Relaxed structures: P-6m2 WC(10-10) on Fddd TiSi2(111)

8 cells of WC(10-10) on 3 of TiSi2(111), with [1-210] along [01-1]; the film is strained by +2.7% and −0.2% in the plane and −0.7% along its normal. The learned potential PET-MAD placed the film on the substrate, for up to three pairs of terminations. DFT then relaxed up to 6 Å on each side of the interface, with the rest of the substrate held and the rest of the film rigid, and the same atoms of each slab alone.

The interface (40 C, 48 Si, 24 Ti and 40 W atoms), relaxed in r2SCAN+rVV10:
152
Lattice="-3.557 4.729 0 -10.7125 -4.729 0 0 0 40.32" pbc="T T F"
Si -11.875 -0.76 7.264
Si -7.118 -0.76 7.264
Si -2.362 -0.76 7.264
Si -10.578 -2.696 7.842
Si -9.378 2.034 7.842
Si -4.622 2.034 7.842
Ti -9.451 -0.42 8.187
Ti -4.694 -0.42 8.187
Ti -3.495 4.31 8.187
Ti -8.276 -3.191 8.987
Ti -7.077 1.538 8.987
Ti -2.32 1.538 8.987
Si -11.788 -0.974 9.599
Si -7.031 -0.974 9.599
Si -2.275 -0.974 9.599
Si -10.624 -3.79 10.329
Si -9.424 0.939 10.329
Si -4.668 0.939 10.329
Si -9.494 -1.561 10.601
Si -4.738 -1.561 10.601
Si -3.538 3.168 10.601
Si -11.896 0.415 11.575
Si -7.139 0.415 11.575
Si -2.382 0.415 11.575
Ti -11.838 -2.147 11.885
Ti -7.081 -2.147 11.885
Ti -5.882 2.582 11.885
Ti -9.471 -0.218 12.792
Ti -4.715 -0.218 12.792
Ti -3.515 4.511 12.792
Si -9.451 -2.74 13.116
Si -8.251 1.989 13.116
Si -3.495 1.989 13.116
Si -11.829 -0.826 14.045
Si -7.072 -0.826 14.045
Si -2.316 -0.826 14.045
Si -10.692 1.402 14.326
Si -5.935 1.402 14.326
Si -1.179 1.402 14.326
Si -9.513 -1.414 15.255
Si -4.756 -1.414 15.255
Si -3.557 3.315 15.255
Ti -9.492 -3.936 15.579
Ti -8.293 0.793 15.579
Ti -3.536 0.793 15.579
Ti -11.882 -2.012 16.523
Ti -7.116 -1.997 16.488
Ti -5.933 2.739 16.543
Si -10.644 0.195 16.774
Si -5.879 0.217 16.791
Si -1.131 0.175 16.819
Si -9.449 -2.64 17.723
Si -8.249 2.104 17.707
Si -3.577 2.151 17.799
Si -8.378 -0.354 17.998
Si -13.099 -0.376 18.052
Si -3.616 -0.314 18.079
Si -10.725 1.53 18.878
Si -1.207 1.533 18.86
Si -6.082 1.605 19.039
Ti -5.961 -1.018 19.096
Ti -10.662 -1.033 19.169
Ti -4.716 3.762 19.421
Ti -8.509 1.057 20.235
Ti -9.404 -3.839 20.278
Ti -3.866 1.093 20.409
Si -8.252 -1.59 20.515
Si -3.688 -1.426 20.593
Si -12.997 -1.62 20.868
Si -6.434 0.018 21.112
Si -10.716 0.326 21.149
Si -0.94 1 21.113
C -10.149 -3.015 22.342
C -3.409 2.305 22.343
C -7.841 -1.206 22.372
C -11.887 -0.609 22.449
C -9.609 1.155 22.383
C -7.363 2.923 22.445
C -1.617 -0.037 22.472
C -5.518 0.61 22.524
W -8.135 -3.242 23.192
W -5.837 -1.521 23.209
W -9.87 -0.92 23.226
W -13.883 -0.303 23.221
W -3.586 0.26 23.235
W -7.63 0.878 23.209
W -5.373 2.651 23.206
W -12.118 -2.655 23.265
C -6.968 -2.374 24.861
C -10.975 -1.776 24.89
C -4.737 -0.619 24.886
C -8.749 -0.015 24.867
C -12.768 0.583 24.87
C -2.507 1.172 24.904
C -6.51 1.76 24.88
C -4.277 3.531 24.883
W -11.208 -3.855 25.715
W -8.972 -2.082 25.705
W -12.992 -1.483 25.713
W -2.726 -0.906 25.712
W -6.739 -0.311 25.7
W -10.754 0.287 25.697
W -4.508 1.464 25.71
W -8.519 2.055 25.705
C -10.091 -2.968 27.377
C -7.858 -1.195 27.377
C -11.87 -0.604 27.377
C -1.612 -0.013 27.377
C -5.624 0.579 27.377
C -9.636 1.17 27.377
C -3.391 2.352 27.377
C -7.403 2.943 27.377
W -8.087 -3.261 28.206
W -12.098 -2.67 28.206
W -5.853 -1.488 28.206
W -9.865 -0.896 28.206
W -13.877 -0.305 28.206
W -3.62 0.286 28.206
W -7.631 0.877 28.206
W -5.398 2.65 28.206
C -6.972 -2.376 29.87
C -10.984 -1.785 29.87
C -4.739 -0.603 29.87
C -8.75 -0.012 29.87
C -12.762 0.58 29.87
C -2.505 1.171 29.87
C -6.517 1.762 29.87
C -4.283 3.535 29.87
W -11.21 -3.851 30.718
W -8.976 -2.078 30.718
W -12.989 -1.486 30.718
W -2.731 -0.895 30.718
W -6.743 -0.304 30.718
W -10.755 0.287 30.718
W -4.51 1.469 30.718
W -8.521 2.06 30.718
C -10.095 -2.965 32.422
C -7.861 -1.191 32.422
C -11.873 -0.6 32.422
C -1.616 -0.009 32.422
C -5.628 0.582 32.422
C -9.639 1.173 32.422
C -3.394 2.355 32.422
C -7.406 2.947 32.422
W -8.087 -3.259 33.12
W -12.099 -2.667 33.12
W -5.853 -1.485 33.12
W -9.865 -0.894 33.12
W -13.877 -0.303 33.12
W -3.62 0.288 33.12
W -7.632 0.879 33.12
W -5.398 2.653 33.12

The strained slab of P-6m2 WC(10-10) alone (40 C and 40 W atoms), relaxed in r2SCAN+rVV10:
80
Lattice="-3.557 4.729 0 -10.7125 -4.729 0 0 0 24" pbc="T T F"
C -10 -2.755 6.739
C -3.755 -1.573 6.74
C -7.767 -0.982 6.739
C -11.779 -0.391 6.74
C -1.522 0.201 6.74
C -5.534 0.792 6.74
C -9.545 1.383 6.74
C -3.3 2.565 6.739
W -7.995 -3.051 7.319
W -12.006 -2.459 7.319
W -5.761 -1.277 7.319
W -9.773 -0.686 7.319
W -13.785 -0.095 7.319
W -3.528 0.496 7.32
W -7.54 1.087 7.319
W -5.306 2.861 7.319
C -9.111 -3.937 9.029
C -6.878 -2.164 9.029
C -10.89 -1.573 9.029
C -4.644 -0.391 9.029
C -8.656 0.201 9.029
C -2.411 1.383 9.029
C -6.423 1.974 9.029
C -4.189 3.747 9.029
W -11.117 -3.642 9.844
W -8.884 -1.869 9.844
W -12.896 -1.277 9.844
W -2.638 -0.686 9.844
W -6.65 -0.095 9.844
W -10.662 0.496 9.844
W -4.417 1.678 9.844
W -8.429 2.269 9.844
C -10 -2.756 11.516
C -3.755 -1.574 11.516
C -7.766 -0.983 11.516
C -11.778 -0.392 11.516
C -1.521 0.199 11.516
C -5.533 0.79 11.516
C -9.545 1.382 11.516
C -3.3 2.564 11.516
W -7.995 -3.049 12.345
W -12.007 -2.458 12.345
W -5.762 -1.276 12.345
W -9.774 -0.684 12.345
W -13.786 -0.093 12.345
W -3.528 0.498 12.345
W -7.54 1.089 12.345
W -5.307 2.862 12.345
C -9.114 -3.938 14.009
C -6.881 -2.164 14.009
C -10.893 -1.573 14.009
C -4.647 -0.391 14.009
C -8.659 0.2 14.009
C -2.414 1.383 14.009
C -6.426 1.974 14.009
C -4.192 3.747 14.009
W -11.119 -3.639 14.857
W -8.885 -1.866 14.857
W -12.897 -1.274 14.857
W -2.64 -0.683 14.857
W -6.652 -0.092 14.857
W -10.664 0.499 14.857
W -4.418 1.681 14.857
W -8.43 2.272 14.857
C -10.003 -2.753 16.561
C -3.758 -1.571 16.561
C -7.77 -0.979 16.561
C -11.782 -0.388 16.561
C -1.524 0.203 16.561
C -5.536 0.794 16.561
C -9.548 1.385 16.561
C -3.303 2.567 16.561
W -7.995 -3.047 17.259
W -12.007 -2.456 17.259
W -5.762 -1.273 17.259
W -9.774 -0.682 17.259
W -13.786 -0.091 17.259
W -3.528 0.5 17.259
W -7.54 1.091 17.259
W -5.307 2.865 17.259
